Relaxed structures from a DFT study of a neutral Ga atom on Si's site in H-covered Si(001)-2×1, strained by +3.0% in its plane

They can include metastable forms and reference structures, such as a clean host or a free molecule. Learned potentials proposed many of the starting structures, and made any amorphous part.

A slab (GaH48Si223), relaxed in r2SCAN+rVV10 with the first 64 atoms held:
272
Lattice="15.836 0 0 0 15.836 0 0 0 32.5" pbc="T T F"
H 1.154 1.98 6
H 2.805 1.98 6
H 5.113 1.98 6
H 6.764 1.98 6
H 9.072 1.98 6
H 10.723 1.98 6
H 13.031 1.98 6
H 14.682 1.98 6
H 1.154 5.939 6
H 2.805 5.939 6
H 5.113 5.939 6
H 6.764 5.939 6
H 9.072 5.939 6
H 10.723 5.939 6
H 13.031 5.939 6
H 14.682 5.939 6
H 1.154 9.898 6
H 2.805 9.898 6
H 5.113 9.898 6
H 6.764 9.898 6
H 9.072 9.898 6
H 10.723 9.898 6
H 13.031 9.898 6
H 14.682 9.898 6
H 1.154 13.857 6
H 2.805 13.857 6
H 5.113 13.857 6
H 6.764 13.857 6
H 9.072 13.857 6
H 10.723 13.857 6
H 13.031 13.857 6
H 14.682 13.857 6
Si 0 1.98 6.942
Si 3.959 1.98 6.942
Si 7.918 1.98 6.942
Si 11.877 1.98 6.942
Si 0 5.939 6.942
Si 3.959 5.939 6.942
Si 7.918 5.939 6.942
Si 11.877 5.939 6.942
Si 0 9.898 6.942
Si 3.959 9.898 6.942
Si 7.918 9.898 6.942
Si 11.877 9.898 6.942
Si 0 13.857 6.942
Si 3.959 13.857 6.942
Si 7.918 13.857 6.942
Si 11.877 13.857 6.942
Si 0 0 8.273
Si 3.959 0 8.273
Si 7.918 0 8.273
Si 11.877 0 8.273
Si 0 3.959 8.273
Si 3.959 3.959 8.273
Si 7.918 3.959 8.273
Si 11.877 3.959 8.273
Si 0 7.918 8.273
Si 3.959 7.918 8.273
Si 7.918 7.918 8.273
Si 11.877 7.918 8.273
Si 0 11.877 8.273
Si 3.959 11.877 8.273
Si 7.918 11.877 8.273
Si 11.877 11.877 8.273
Si 1.979 0 9.598
Si 5.939 0 9.604
Si 9.898 0 9.598
Si 13.857 0 9.604
Si 1.979 3.959 9.598
Si 5.939 3.959 9.604
Si 9.897 3.959 9.598
Si 13.856 3.959 9.604
Si 1.979 7.918 9.598
Si 5.939 7.918 9.604
Si 9.898 7.918 9.597
Si 13.856 7.918 9.604
Si 1.979 11.877 9.598
Si 5.939 11.877 9.604
Si 9.897 11.877 9.598
Si 13.856 11.877 9.604
Si 1.98 1.98 10.924
Si 5.939 1.98 10.934
Si 9.898 1.98 10.923
Si 13.856 1.98 10.934
Si 1.98 5.939 10.923
Si 5.939 5.939 10.934
Si 9.898 5.939 10.923
Si 13.856 5.939 10.934
Si 1.98 9.897 10.923
Si 5.939 9.897 10.934
Si 9.898 9.897 10.923
Si 13.856 9.897 10.934
Si 1.98 13.856 10.924
Si 5.939 13.856 10.934
Si 9.897 13.856 10.923
Si 13.856 13.856 10.934
Si 0.006 1.98 12.257
Si 3.953 1.981 12.256
Si 7.925 1.98 12.257
Si 11.87 1.981 12.257
Si 0.006 5.939 12.256
Si 3.953 5.939 12.256
Si 7.925 5.939 12.256
Si 11.87 5.94 12.256
Si 0.006 9.897 12.256
Si 3.953 9.897 12.256
Si 7.925 9.897 12.256
Si 11.87 9.897 12.256
Si 0.006 13.855 12.257
Si 3.953 13.856 12.257
Si 7.925 13.856 12.257
Si 11.87 13.856 12.257
Si 0.009 0 13.583
Si 3.951 0.001 13.583
Si 7.929 0 13.584
Si 11.866 0 13.583
Si 0.009 3.96 13.585
Si 3.95 3.96 13.584
Si 7.929 3.96 13.584
Si 11.866 3.96 13.584
Si 0.01 7.918 13.585
Si 3.95 7.918 13.585
Si 7.929 7.918 13.585
Si 11.866 7.919 13.585
Si 0.009 11.875 13.585
Si 3.95 11.876 13.584
Si 7.929 11.876 13.584
Si 11.866 11.877 13.584
Si 1.98 0 14.93
Si 5.941 0 14.889
Si 9.898 0 14.935
Si 13.854 0 14.889
Si 1.98 3.962 14.934
Si 5.94 3.962 14.889
Si 9.898 3.962 14.936
Si 13.855 3.962 14.889
Si 1.98 7.918 14.934
Si 5.94 7.918 14.89
Si 9.898 7.918 14.936
Si 13.855 7.918 14.889
Si 1.98 11.875 14.934
Si 5.94 11.875 14.889
Si 9.897 11.875 14.936
Si 13.855 11.874 14.889
Si 5.941 1.981 16.205
Si 13.855 1.982 16.203
Si 5.941 5.94 16.208
Si 13.853 5.941 16.208
Si 5.941 9.896 16.208
Si 13.853 9.896 16.209
Si 5.941 13.855 16.205
Si 13.855 13.855 16.204
Si 1.979 1.98 16.266
Si 9.898 1.981 16.271
Si 1.98 5.94 16.273
Si 9.897 5.94 16.276
Si 1.981 9.896 16.273
Si 9.897 9.896 16.276
Si 1.98 13.857 16.266
Si 9.898 13.855 16.271
Si 3.994 1.98 17.559
Si 7.885 1.985 17.567
Si 11.912 1.984 17.565
Si 15.801 1.98 17.56
Si 3.997 5.941 17.567
Si 7.883 5.943 17.571
Si 11.911 5.943 17.572
Si 15.799 5.941 17.564
Si 3.997 9.895 17.567
Si 7.883 9.894 17.571
Si 11.91 9.893 17.572
Si 15.8 9.897 17.564
Si 3.994 13.856 17.559
Si 7.885 13.852 17.567
Si 11.912 13.852 17.566
Si 15.802 13.857 17.559
Si 4.009 0 18.884
Si 7.869 0 18.886
Si 11.93 0 18.885
Si 15.785 0.001 18.886
Si 4.011 3.957 18.887
Si 7.873 3.963 18.898
Si 11.923 3.962 18.896
Si 15.785 3.959 18.887
Si 4.019 7.918 18.9
Si 7.87 7.918 18.905
Si 11.917 7.918 18.909
Si 15.782 7.919 18.895
Si 4.011 11.879 18.887
Si 7.873 11.873 18.898
Si 11.924 11.874 18.897
Si 15.786 11.879 18.886
Si 1.98 0.001 20.098
Si 9.9 0.001 20.097
Si 1.98 3.961 20.097
Si 9.899 3.98 20.123
Si 1.98 7.919 20.101
Si 9.89 7.917 20.135
Si 1.98 11.877 20.098
Si 9.899 11.857 20.123
Si 5.937 0.001 20.318
Si 13.858 0.001 20.321
Si 5.937 3.964 20.323
Si 13.858 3.962 20.322
Si 5.945 7.918 20.344
Si 13.854 7.919 20.333
Si 5.937 11.874 20.323
Si 13.86 11.876 20.321
Si 1.981 1.981 21.381
Si 9.898 1.982 21.377
Si 1.982 5.938 21.385
Si 9.873 5.947 21.435
Si 1.982 9.899 21.385
Si 9.877 9.887 21.434
Si 1.981 13.857 21.381
Si 9.899 13.855 21.377
Si 5.944 1.98 21.688
Si 13.852 1.981 21.691
Si 5.965 5.928 21.71
Si 13.844 5.934 21.701
Si 5.966 9.909 21.711
Si 13.846 9.905 21.7
Si 5.944 13.858 21.688
Si 13.853 13.857 21.691
Si 0.132 1.981 22.869
Si 3.829 1.981 22.869
Si 8.056 1.976 22.869
Si 11.74 1.986 22.874
Si 0.129 5.94 22.867
Si 3.836 5.938 22.864
Si 8.041 5.964 22.942
Si 11.743 5.967 22.902
Si 0.131 9.898 22.867
Si 3.837 9.898 22.865
Si 8.044 9.879 22.939
Si 11.747 9.872 22.901
Si 0.133 13.856 22.869
Si 3.829 13.856 22.869
Si 8.057 13.865 22.869
Si 11.741 13.851 22.874
Si 0.771 0.001 24.043
Si 3.19 0.001 24.042
Si 8.688 0.002 24.036
Si 11.107 0.001 24.041
Si 0.772 3.962 24.044
Si 3.19 3.963 24.043
Si 8.676 3.952 24.036
Si 11.1 3.967 24.046
Si 0.773 7.919 24.042
Si 3.194 7.918 24.041
Si 0.773 11.876 24.044
Si 3.191 11.874 24.043
Si 8.676 11.889 24.036
Si 11.1 11.871 24.045
Si 11.153 7.922 24.135
Ga 8.666 7.919 24.298
H 8.187 0.001 25.444
H 11.606 0 25.449
H 8.196 3.899 25.45
H 0.275 7.918 25.449
H 3.689 7.918 25.449
H 11.909 7.921 25.427
H 8.194 11.939 25.449
H 0.272 0 25.451
H 3.687 0.001 25.45
H 11.597 3.933 25.454
H 0.272 3.957 25.451
H 3.688 3.957 25.45
H 0.274 11.88 25.451
H 3.689 11.881 25.451
H 11.599 11.903 25.453
H 8.103 7.923 25.752

A slab (GaH48Si223), relaxed in r2SCAN+rVV10 with the first 64 atoms held:
272
Lattice="15.836 0 0 0 15.836 0 0 0 32.5" pbc="T T F"
H 1.154 1.98 6
H 2.805 1.98 6
H 5.113 1.98 6
H 6.764 1.98 6
H 9.072 1.98 6
H 10.723 1.98 6
H 13.031 1.98 6
H 14.682 1.98 6
H 1.154 5.939 6
H 2.805 5.939 6
H 5.113 5.939 6
H 6.764 5.939 6
H 9.072 5.939 6
H 10.723 5.939 6
H 13.031 5.939 6
H 14.682 5.939 6
H 1.154 9.898 6
H 2.805 9.898 6
H 5.113 9.898 6
H 6.764 9.898 6
H 9.072 9.898 6
H 10.723 9.898 6
H 13.031 9.898 6
H 14.682 9.898 6
H 1.154 13.857 6
H 2.805 13.857 6
H 5.113 13.857 6
H 6.764 13.857 6
H 9.072 13.857 6
H 10.723 13.857 6
H 13.031 13.857 6
H 14.682 13.857 6
Si 0 1.98 6.942
Si 3.959 1.98 6.942
Si 7.918 1.98 6.942
Si 11.877 1.98 6.942
Si 0 5.939 6.942
Si 3.959 5.939 6.942
Si 7.918 5.939 6.942
Si 11.877 5.939 6.942
Si 0 9.898 6.942
Si 3.959 9.898 6.942
Si 7.918 9.898 6.942
Si 11.877 9.898 6.942
Si 0 13.857 6.942
Si 3.959 13.857 6.942
Si 7.918 13.857 6.942
Si 11.877 13.857 6.942
Si 0 0 8.273
Si 3.959 0 8.273
Si 7.918 0 8.273
Si 11.877 0 8.273
Si 0 3.959 8.273
Si 3.959 3.959 8.273
Si 7.918 3.959 8.273
Si 11.877 3.959 8.273
Si 0 7.918 8.273
Si 3.959 7.918 8.273
Si 7.918 7.918 8.273
Si 11.877 7.918 8.273
Si 0 11.877 8.273
Si 3.959 11.877 8.273
Si 7.918 11.877 8.273
Si 11.877 11.877 8.273
Si 1.98 0 9.598
Si 5.939 0 9.604
Si 9.897 0 9.598
Si 13.856 0.001 9.604
Si 1.98 3.959 9.598
Si 5.939 3.959 9.604
Si 9.897 3.959 9.598
Si 13.856 3.959 9.604
Si 1.98 7.918 9.598
Si 5.939 7.918 9.604
Si 9.897 7.918 9.597
Si 13.857 7.918 9.604
Si 1.98 11.877 9.598
Si 5.939 11.877 9.604
Si 9.897 11.877 9.598
Si 13.856 11.877 9.604
Si 1.98 1.98 10.923
Si 5.939 1.98 10.934
Si 9.897 1.98 10.923
Si 13.856 1.98 10.935
Si 1.98 5.938 10.923
Si 5.939 5.938 10.934
Si 9.897 5.939 10.923
Si 13.856 5.939 10.935
Si 1.98 9.897 10.923
Si 5.939 9.897 10.934
Si 9.897 9.897 10.923
Si 13.856 9.897 10.935
Si 1.981 13.856 10.923
Si 5.939 13.856 10.934
Si 9.897 13.857 10.923
Si 13.855 13.857 10.934
Si 0.007 1.98 12.256
Si 3.953 1.981 12.257
Si 7.925 1.98 12.257
Si 11.869 1.981 12.257
Si 0.007 5.938 12.256
Si 3.953 5.939 12.257
Si 7.925 5.938 12.257
Si 11.869 5.939 12.256
Si 0.007 9.896 12.256
Si 3.954 9.897 12.257
Si 7.925 9.896 12.257
Si 11.869 9.897 12.257
Si 0.007 13.856 12.255
Si 3.954 13.857 12.257
Si 7.925 13.856 12.257
Si 11.869 13.857 12.256
Si 0.011 0 13.582
Si 3.952 0.001 13.584
Si 7.929 0 13.584
Si 11.865 0.001 13.584
Si 0.01 3.96 13.585
Si 3.951 3.96 13.585
Si 7.929 3.959 13.585
Si 11.865 3.961 13.585
Si 0.011 7.917 13.585
Si 3.951 7.918 13.585
Si 7.929 7.917 13.585
Si 11.865 7.918 13.585
Si 0.011 11.877 13.582
Si 3.952 11.876 13.584
Si 7.929 11.876 13.584
Si 11.865 11.877 13.584
Si 1.981 0 14.931
Si 5.941 0.002 14.89
Si 9.896 0.002 14.936
Si 13.856 0 14.884
Si 1.981 3.96 14.934
Si 5.94 3.961 14.891
Si 9.896 3.961 14.938
Si 13.855 3.961 14.888
Si 1.981 7.918 14.934
Si 5.94 7.917 14.891
Si 9.896 7.917 14.938
Si 13.855 7.917 14.888
Si 1.981 11.878 14.931
Si 5.941 11.875 14.89
Si 9.896 11.875 14.936
Si 13.856 11.877 14.884
Si 5.942 1.982 16.209
Si 13.856 1.98 16.201
Si 5.942 5.939 16.211
Si 13.854 5.939 16.207
Si 5.941 9.895 16.209
Si 13.856 9.898 16.201
Si 5.943 13.856 16.205
Si 13.859 13.857 16.2
Si 1.981 1.979 16.268
Si 9.896 1.982 16.275
Si 1.982 5.939 16.273
Si 9.895 5.939 16.278
Si 1.98 9.899 16.268
Si 9.895 9.895 16.275
Si 1.986 13.857 16.268
Si 9.898 13.857 16.271
Si 3.994 1.981 17.563
Si 7.882 1.989 17.575
Si 11.914 1.982 17.563
Si 15.799 1.98 17.558
Si 3.997 5.939 17.57
Si 7.882 5.939 17.577
Si 11.909 5.939 17.571
Si 15.8 5.939 17.562
Si 3.994 9.898 17.562
Si 7.883 9.889 17.575
Si 11.913 9.896 17.564
Si 15.8 9.899 17.558
Si 4 13.857 17.566
Si 7.884 13.857 17.568
Si 11.915 13.857 17.559
Si 15.805 13.857 17.556
Si 4.017 0.002 18.891
Si 7.872 0.004 18.893
Si 11.931 0 18.884
Si 15.791 0 18.883
Si 4.014 3.955 18.893
Si 7.867 3.965 18.913
Si 11.922 3.957 18.896
Si 15.782 3.958 18.887
Si 4.013 7.923 18.893
Si 7.867 7.913 18.913
Si 11.921 7.92 18.898
Si 15.781 7.921 18.887
Si 4.017 11.875 18.891
Si 7.871 11.875 18.893
Si 11.931 11.877 18.884
Si 15.791 11.879 18.883
Si 1.984 0.002 20.099
Si 9.904 0.006 20.103
Si 1.976 3.96 20.096
Si 9.901 3.979 20.126
Si 1.975 7.919 20.096
Si 9.899 7.898 20.128
Si 1.984 11.877 20.099
Si 9.904 11.871 20.104
Si 5.945 0.009 20.332
Si 13.863 0 20.314
Si 5.929 3.978 20.343
Si 13.854 3.963 20.325
Si 5.928 7.901 20.342
Si 13.854 7.916 20.325
Si 5.944 11.87 20.332
Si 13.863 11.879 20.314
Si 1.986 1.982 21.383
Si 9.906 1.984 21.389
Si 1.951 5.94 21.378
Si 9.878 5.937 21.435
Si 1.985 9.897 21.383
Si 9.905 9.893 21.39
Si 1.985 13.857 21.381
Si 9.904 13.857 21.376
Si 5.959 1.99 21.707
Si 13.86 1.975 21.686
Si 5.923 5.939 21.734
Si 13.839 5.94 21.706
Si 5.959 9.889 21.708
Si 13.859 9.904 21.687
Si 5.948 13.858 21.693
Si 13.861 13.857 21.686
Si 3.797 5.94 22.843
Si 0.134 1.98 22.866
Si 3.833 1.986 22.874
Si 8.077 1.98 22.898
Si 11.758 1.981 22.873
Si 0.115 5.94 22.867
Si 11.737 5.939 22.887
Si 0.134 9.9 22.866
Si 3.833 9.893 22.874
Si 8.077 9.902 22.9
Si 11.758 9.895 22.874
Si 0.137 13.858 22.868
Si 3.832 13.858 22.872
Si 8.063 13.859 22.87
Si 11.751 13.856 22.867
Ga 8.001 5.944 23.013
Si 0.773 0.002 24.042
Si 3.192 0.004 24.044
Si 11.119 -0.001 24.041
Si 0.761 3.961 24.042
Si 3.178 3.969 24.038
Si 0.761 7.919 24.042
Si 3.178 7.91 24.039
Si 0.772 11.878 24.043
Si 3.192 11.875 24.044
Si 8.698 11.891 24.039
Si 11.118 11.879 24.041
Si 8.699 15.828 24.039
Si 8.719 3.909 24.133
Si 11.133 3.944 24.07
Si 11.129 7.934 24.071
Si 8.714 7.974 24.138
H 0.272 -0.001 25.45
H 11.708 3.926 25.449
H 0.257 3.954 25.448
H 3.677 3.977 25.446
H 0.257 7.924 25.448
H 3.677 7.902 25.446
H 11.706 7.951 25.449
H 0.272 11.88 25.45
H 8.205 11.902 25.449
H 11.621 11.889 25.447
H 8.206 15.817 25.448
H 11.622 15.824 25.448
H 3.685 -0.001 25.454
H 3.685 11.88 25.453
H 8.313 3.724 25.562
H 8.313 8.167 25.567

A slab (GaH48Si223), relaxed in r2SCAN+rVV10 with the first 64 atoms held:
272
Lattice="15.836 0 0 0 15.836 0 0 0 32.5" pbc="T T F"
H 1.154 1.98 6
H 2.805 1.98 6
H 5.113 1.98 6
H 6.764 1.98 6
H 9.072 1.98 6
H 10.723 1.98 6
H 13.031 1.98 6
H 14.682 1.98 6
H 1.154 5.939 6
H 2.805 5.939 6
H 5.113 5.939 6
H 6.764 5.939 6
H 9.072 5.939 6
H 10.723 5.939 6
H 13.031 5.939 6
H 14.682 5.939 6
H 1.154 9.898 6
H 2.805 9.898 6
H 5.113 9.898 6
H 6.764 9.898 6
H 9.072 9.898 6
H 10.723 9.898 6
H 13.031 9.898 6
H 14.682 9.898 6
H 1.154 13.857 6
H 2.805 13.857 6
H 5.113 13.857 6
H 6.764 13.857 6
H 9.072 13.857 6
H 10.723 13.857 6
H 13.031 13.857 6
H 14.682 13.857 6
Si 0 1.98 6.942
Si 3.959 1.98 6.942
Si 7.918 1.98 6.942
Si 11.877 1.98 6.942
Si 0 5.939 6.942
Si 3.959 5.939 6.942
Si 7.918 5.939 6.942
Si 11.877 5.939 6.942
Si 0 9.898 6.942
Si 3.959 9.898 6.942
Si 7.918 9.898 6.942
Si 11.877 9.898 6.942
Si 0 13.857 6.942
Si 3.959 13.857 6.942
Si 7.918 13.857 6.942
Si 11.877 13.857 6.942
Si 0 0 8.273
Si 3.959 0 8.273
Si 7.918 0 8.273
Si 11.877 0 8.273
Si 0 3.959 8.273
Si 3.959 3.959 8.273
Si 7.918 3.959 8.273
Si 11.877 3.959 8.273
Si 0 7.918 8.273
Si 3.959 7.918 8.273
Si 7.918 7.918 8.273
Si 11.877 7.918 8.273
Si 0 11.877 8.273
Si 3.959 11.877 8.273
Si 7.918 11.877 8.273
Si 11.877 11.877 8.273
Si 1.98 0.001 9.598
Si 5.938 0.001 9.604
Si 9.897 0.001 9.598
Si 13.856 0.001 9.603
Si 1.98 3.959 9.598
Si 5.938 3.96 9.604
Si 9.897 3.959 9.598
Si 13.857 3.959 9.604
Si 1.98 7.918 9.598
Si 5.939 7.918 9.604
Si 9.898 7.918 9.598
Si 13.857 7.918 9.604
Si 1.98 11.876 9.598
Si 5.939 11.876 9.604
Si 9.897 11.877 9.598
Si 13.857 11.876 9.603
Si 1.98 1.98 10.923
Si 5.939 1.98 10.934
Si 9.897 1.98 10.924
Si 13.856 1.98 10.935
Si 1.98 5.938 10.924
Si 5.939 5.939 10.935
Si 9.897 5.939 10.924
Si 13.857 5.938 10.935
Si 1.98 9.897 10.924
Si 5.939 9.897 10.934
Si 9.897 9.897 10.923
Si 13.857 9.897 10.935
Si 1.98 13.856 10.923
Si 5.938 13.857 10.933
Si 9.897 13.857 10.923
Si 13.857 13.857 10.931
Si 0.007 1.981 12.257
Si 3.953 1.981 12.257
Si 7.924 1.981 12.257
Si 11.87 1.981 12.257
Si 0.007 5.938 12.257
Si 3.953 5.939 12.257
Si 7.924 5.938 12.258
Si 11.87 5.939 12.257
Si 0.008 9.896 12.257
Si 3.953 9.896 12.257
Si 7.924 9.896 12.257
Si 11.87 9.896 12.257
Si 0.005 13.856 12.253
Si 3.953 13.857 12.256
Si 7.924 13.856 12.256
Si 11.872 13.857 12.253
Si 0.009 -0.001 13.581
Si 3.95 0.001 13.583
Si 7.927 0 13.584
Si 11.868 0 13.581
Si 0.011 3.96 13.586
Si 3.95 3.96 13.586
Si 7.927 3.96 13.586
Si 11.866 3.96 13.586
Si 0.012 7.916 13.586
Si 3.95 7.918 13.586
Si 7.927 7.917 13.586
Si 11.866 7.917 13.586
Si 0.009 11.877 13.581
Si 3.95 11.877 13.583
Si 7.927 11.876 13.583
Si 11.868 11.878 13.581
Si 1.979 -0.001 14.93
Si 5.938 0.002 14.891
Si 9.898 -0.001 14.93
Si 13.856 0.001 14.887
Si 1.981 3.961 14.937
Si 5.938 3.961 14.893
Si 9.896 3.961 14.937
Si 13.856 3.96 14.889
Si 1.982 7.916 14.937
Si 5.939 7.916 14.894
Si 9.896 7.916 14.937
Si 13.857 7.917 14.889
Si 1.979 11.878 14.93
Si 5.939 11.875 14.891
Si 9.898 11.878 14.929
Si 13.857 11.876 14.887
Si 5.939 1.981 16.21
Si 13.857 1.981 16.206
Si 5.939 5.939 16.215
Si 13.857 5.939 16.208
Si 5.939 9.896 16.21
Si 13.857 9.896 16.206
Si 5.938 13.857 16.206
Si 13.856 13.856 16.202
Si 1.979 1.976 16.266
Si 9.899 1.976 16.266
Si 1.987 5.939 16.278
Si 9.89 5.939 16.278
Si 1.979 9.901 16.266
Si 9.898 9.901 16.266
Si 1.983 13.857 16.268
Si 9.894 13.856 16.268
Si 3.988 1.98 17.563
Si 7.889 1.981 17.563
Si 11.91 1.982 17.562
Si 15.802 1.982 17.562
Si 3.999 5.938 17.581
Si 7.878 5.939 17.581
Si 11.91 5.938 17.565
Si 15.804 5.939 17.565
Si 3.988 9.897 17.563
Si 7.889 9.897 17.563
Si 11.911 9.895 17.562
Si 15.803 9.895 17.562
Si 3.995 13.856 17.568
Si 7.882 13.857 17.568
Si 11.91 13.856 17.558
Si 15.803 13.857 17.558
Si 4.012 0.002 18.893
Si 7.865 0.003 18.893
Si 11.923 -0.001 18.884
Si 15.79 0 18.884
Si 4.021 3.948 18.9
Si 7.857 3.949 18.9
Si 11.92 3.96 18.894
Si 15.793 3.96 18.894
Si 4.02 7.929 18.9
Si 7.856 7.929 18.9
Si 11.92 7.917 18.894
Si 15.793 7.917 18.894
Si 4.012 11.875 18.893
Si 7.864 11.875 18.893
Si 11.923 11.877 18.884
Si 15.789 11.878 18.884
Si 1.98 0.004 20.104
Si 9.897 0.003 20.104
Si 1.986 3.968 20.113
Si 9.891 3.968 20.113
Si 1.986 7.909 20.113
Si 9.891 7.908 20.113
Si 1.98 11.874 20.104
Si 9.897 11.873 20.104
Si 5.939 3.947 20.336
Si 13.857 3.959 20.318
Si 5.938 7.93 20.336
Si 13.857 7.917 20.318
Si 5.939 11.879 20.338
Si 13.857 11.88 20.31
Si 5.939 15.834 20.338
Si 13.856 15.832 20.31
Si 1.979 1.984 21.389
Si 9.899 1.983 21.389
Si 1.977 5.939 21.422
Si 9.9 5.938 21.422
Si 1.978 9.894 21.389
Si 9.898 9.893 21.389
Si 1.98 13.857 21.382
Si 9.897 13.856 21.382
Si 5.939 1.98 21.694
Si 13.857 1.971 21.679
Si 13.857 5.939 21.692
Si 5.938 9.898 21.694
Si 13.856 9.906 21.679
Si 5.939 13.856 21.696
Si 13.856 13.856 21.684
Ga 5.939 5.938 21.751
Si 0.121 1.976 22.866
Si 3.818 1.995 22.888
Si 8.059 1.995 22.888
Si 11.756 1.975 22.866
Si 0.111 5.939 22.879
Si 3.798 5.938 22.927
Si 8.079 5.938 22.927
Si 11.766 5.938 22.879
Si 0.121 9.902 22.866
Si 3.818 9.881 22.887
Si 8.059 9.881 22.888
Si 11.756 9.901 22.866
Si 0.131 13.857 22.868
Si 3.823 13.856 22.878
Si 8.054 13.856 22.878
Si 11.746 13.856 22.869
Si 0.762 0 24.044
Si 3.181 0.004 24.046
Si 8.696 0.004 24.047
Si 11.116 -0.001 24.044
Si 0.761 11.878 24.044
Si 3.181 11.872 24.046
Si 8.696 11.872 24.047
Si 11.115 11.877 24.044
Si 0.721 3.949 24.059
Si 11.156 3.949 24.059
Si 3.134 3.962 24.08
Si 8.744 3.963 24.08
Si 0.721 7.928 24.059
Si 3.133 7.914 24.079
Si 8.743 7.914 24.08
Si 11.156 7.927 24.059
H 11.619 11.88 25.45
H 0.183 3.936 25.452
H 3.614 3.922 25.494
H 8.262 3.921 25.494
H 11.695 3.936 25.452
H 0.182 7.94 25.452
H 11.695 7.94 25.452
H 3.614 7.955 25.493
H 8.264 7.954 25.494
H 0.257 11.882 25.45
H 3.669 11.882 25.458
H 8.208 11.881 25.459
H 0.257 15.832 25.45
H 3.669 15.831 25.458
H 8.208 15.831 25.459
H 11.62 15.831 25.45
